Relaxed surfaces of Ni3In3Ga4 (Im-3m)

Miller indices refer to the conventional cell with roughly a = 8.8 Å. A slab's termination, or an adsorbate's site, needn't be the most stable one. Unless it was free, the lattice is the bulk crystal's, which may come from another functional.

A (110) slab with CO2H added as an adsorbate (1 C, 16 Ga, 1 H, 12 In, 12 Ni and 2 O atoms), relaxed in r2SCAN with the first 21 atoms held:
44
Lattice="7.5583 0 0 -2.5194 7.126 0 0 0 26.6826" pbc="T T F"
In 3.779 0 6.329
Ni 4.094 2.369 7.135
Ni 0.945 4.757 7.135
Ga 1.747 2.482 7.202
Ga 3.292 4.644 7.202
In 6.46 1.395 7.253
In -1.422 5.731 7.253
Ni 0.804 1.108 8.945
Ni 4.235 6.018 8.945
Ga 3.268 1.252 9.139
Ga 4.922 3.549 9.088
Ga 0.117 3.577 9.088
Ga 1.771 5.874 9.139
In 6.258 0.916 10.449
In -1.219 6.21 10.449
Ga 1.706 2.43 11.004
Ga 3.333 4.696 11.004
Ni 4.193 2.377 11.134
Ni 0.846 4.749 11.134
In 3.779 0 12.095
In -1.26 3.563 12.088
Ni 5.868 1.188 13.047
Ni -0.845 5.941 13.078
Ga 0.801 1.117 13.17
Ga 4.239 6 13.204
In 3.77 2.686 13.653
In 1.232 4.476 13.697
Ga -0.774 2.361 14.988
Ga 5.113 0.013 15.091
Ga 5.844 4.839 15.143
Ga 2.345 0.005 15.177
Ni 1.696 2.433 15.226
Ni 3.342 4.716 15.229
In 3.754 2.44 16.724
In 1.346 4.833 16.812
Ga 4.326 6.122 16.917
Ni 5.962 1.23 17.001
Ga 0.751 1.22 17.052
Ni -0.893 5.959 17.256
In -1.239 3.552 17.99
C -0.409 7.004 18.742
O 1.802 1.116 18.798
O 0.288 6.562 19.795
H 2.93 0.188 20.402

A (110) slab with CO2H added as an adsorbate (1 C, 16 Ga, 1 H, 12 In, 12 Ni and 2 O atoms), relaxed in r2SCAN with the first 21 atoms held:
44
Lattice="7.5583 0 0 -2.5194 7.126 0 0 0 26.6826" pbc="T T F"
In 3.779 0 6.329
Ni 4.094 2.369 7.135
Ni 0.945 4.757 7.135
Ga 1.747 2.482 7.202
Ga 3.292 4.644 7.202
In 6.46 1.395 7.253
In -1.422 5.731 7.253
Ni 0.804 1.108 8.945
Ni 4.235 6.018 8.945
Ga 3.268 1.252 9.139
Ga 4.922 3.549 9.088
Ga 0.117 3.577 9.088
Ga 1.771 5.874 9.139
In 6.258 0.916 10.449
In -1.219 6.21 10.449
Ga 1.706 2.43 11.004
Ga 3.333 4.696 11.004
Ni 4.193 2.377 11.134
Ni 0.846 4.749 11.134
In 3.779 0 12.095
In -1.26 3.563 12.088
Ni 5.882 1.191 13.061
Ni -0.829 5.938 13.054
Ga 0.808 1.133 13.195
Ga 4.235 6 13.172
In 3.802 2.662 13.697
In 1.235 4.452 13.698
Ga 5.827 4.734 14.98
Ga 2.42 0.004 15.099
Ga 5.145 0.018 15.094
Ga -0.789 2.242 15.117
Ni 3.326 4.676 15.236
Ni 1.72 2.462 15.267
Ga 4.333 6.041 16.848
In 3.719 2.331 16.852
In 1.399 4.921 16.89
Ga 0.762 1.077 16.965
Ni -0.942 5.903 16.976
Ni 5.894 1.037 17.276
In -1.115 3.505 17.849
C 2.714 7.111 18.738
O 2.028 6.068 18.764
H 6.087 1.225 19.86
O 5.555 0.424 19.973

A (110) slab with CO2H added as an adsorbate (1 C, 16 Ga, 1 H, 12 In, 12 Ni and 2 O atoms), relaxed in r2SCAN with the first 21 atoms held:
44
Lattice="7.5583 0 0 -2.5194 7.126 0 0 0 26.6826" pbc="T T F"
In 3.779 0 6.329
Ni 4.094 2.369 7.135
Ni 0.945 4.757 7.135
Ga 1.747 2.482 7.202
Ga 3.292 4.644 7.202
In 6.46 1.395 7.253
In -1.422 5.731 7.253
Ni 0.804 1.108 8.945
Ni 4.235 6.018 8.945
Ga 3.268 1.252 9.139
Ga 4.922 3.549 9.088
Ga 0.117 3.577 9.088
Ga 1.771 5.874 9.139
In 6.258 0.916 10.449
In -1.219 6.21 10.449
Ga 1.706 2.43 11.004
Ga 3.333 4.696 11.004
Ni 4.193 2.377 11.134
Ni 0.846 4.749 11.134
In 3.779 0 12.095
In -1.26 3.563 12.088
Ni 5.873 1.193 13.068
Ni -0.847 5.939 13.085
Ga 0.802 1.12 13.177
Ga 4.239 6.001 13.201
In 3.77 2.682 13.644
In 1.24 4.474 13.682
Ga -0.765 2.36 15.024
Ga 2.588 7.119 15.094
Ga 2.38 0.003 15.163
Ni 1.694 2.428 15.206
Ni 3.35 4.699 15.235
Ga -1.705 4.863 15.151
In 3.752 2.424 16.711
In 1.306 4.715 16.779
Ga 4.297 6.095 16.926
Ga 0.755 1.157 17.023
Ni 5.951 1.207 16.999
Ni -0.897 5.99 17.252
In 6.285 3.544 17.972
O 1.569 1.618 18.818
O -0.235 6.624 19.017
C 2.126 0.66 19.44
H 2.504 0.893 20.445

A (110) slab with CO2H added as an adsorbate (1 C, 16 Ga, 1 H, 12 In, 12 Ni and 2 O atoms), relaxed in r2SCAN with the first 21 atoms held:
44
Lattice="7.5583 0 0 -2.5194 7.126 0 0 0 26.6826" pbc="T T F"
In 3.779 0 6.329
Ni 4.094 2.369 7.135
Ni 0.945 4.757 7.135
Ga 1.747 2.482 7.202
Ga 3.292 4.644 7.202
In 6.46 1.395 7.253
In -1.422 5.731 7.253
Ni 0.804 1.108 8.945
Ni 4.235 6.018 8.945
Ga 3.268 1.252 9.139
Ga 4.922 3.549 9.088
Ga 0.117 3.577 9.088
Ga 1.771 5.874 9.139
In 6.258 0.916 10.449
In -1.219 6.21 10.449
Ga 1.706 2.43 11.004
Ga 3.333 4.696 11.004
Ni 4.193 2.377 11.134
Ni 0.846 4.749 11.134
In 3.779 0 12.095
In -1.26 3.563 12.088
Ni 5.873 1.186 13.053
Ni -0.833 5.935 13.074
Ga 0.813 1.12 13.184
Ga 4.241 5.995 13.21
In 3.797 2.67 13.682
In 1.256 4.468 13.688
Ga -0.781 2.337 14.999
Ga -1.675 4.841 15.129
Ga -0.101 7.119 15.133
Ga 2.613 7.121 15.11
Ni 3.355 4.688 15.245
Ni 1.717 2.462 15.258
In 3.745 2.395 16.802
Ga 0.736 1.127 16.921
In 1.371 4.758 16.863
Ga 4.34 6.051 16.914
Ni 5.976 1.185 17.024
Ni -0.859 6.027 17.233
In -1.197 3.538 17.907
O 1.933 5.605 18.89
O -0.012 6.75 18.873
C 1.09 6.408 19.372
H 1.343 6.861 20.342

A (110) slab (16 Ga, 12 In and 12 Ni atoms), relaxed in r2SCAN with the first 21 atoms held:
40
Lattice="7.5583 0 0 -2.5194 7.126 0 0 0 26.6826" pbc="T T F"
In 3.779 0 6.329
Ni 4.094 2.369 7.135
Ni 0.945 4.757 7.135
Ga 1.747 2.482 7.202
Ga 3.292 4.644 7.202
In 6.46 1.395 7.253
In -1.422 5.731 7.253
Ni 0.804 1.108 8.945
Ni 4.235 6.018 8.945
Ga 3.268 1.252 9.139
Ga 4.922 3.549 9.088
Ga 0.117 3.577 9.088
Ga 1.771 5.874 9.139
In 6.258 0.916 10.449
In -1.219 6.21 10.449
Ga 1.706 2.43 11.004
Ga 3.333 4.696 11.004
Ni 4.193 2.377 11.134
Ni 0.846 4.749 11.134
In 3.779 0 12.095
In -1.26 3.563 12.088
Ni 5.882 1.186 13.046
Ni -0.843 5.939 13.044
Ga 0.808 1.132 13.169
Ga 4.232 5.995 13.169
In 3.825 2.651 13.731
In 1.216 4.474 13.728
Ga -0.747 2.315 15.041
Ga 5.787 4.81 15.039
Ga 5.17 0.012 15.089
Ga -0.133 7.111 15.086
Ni 1.716 2.457 15.232
Ni 3.323 4.67 15.232
In 3.619 2.156 16.919
In 1.414 4.951 16.914
Ga 0.773 1.079 16.973
Ni 5.985 1.194 17.043
Ni -0.945 5.932 17.042
Ga 4.268 6.046 16.97
In 6.293 3.564 17.862
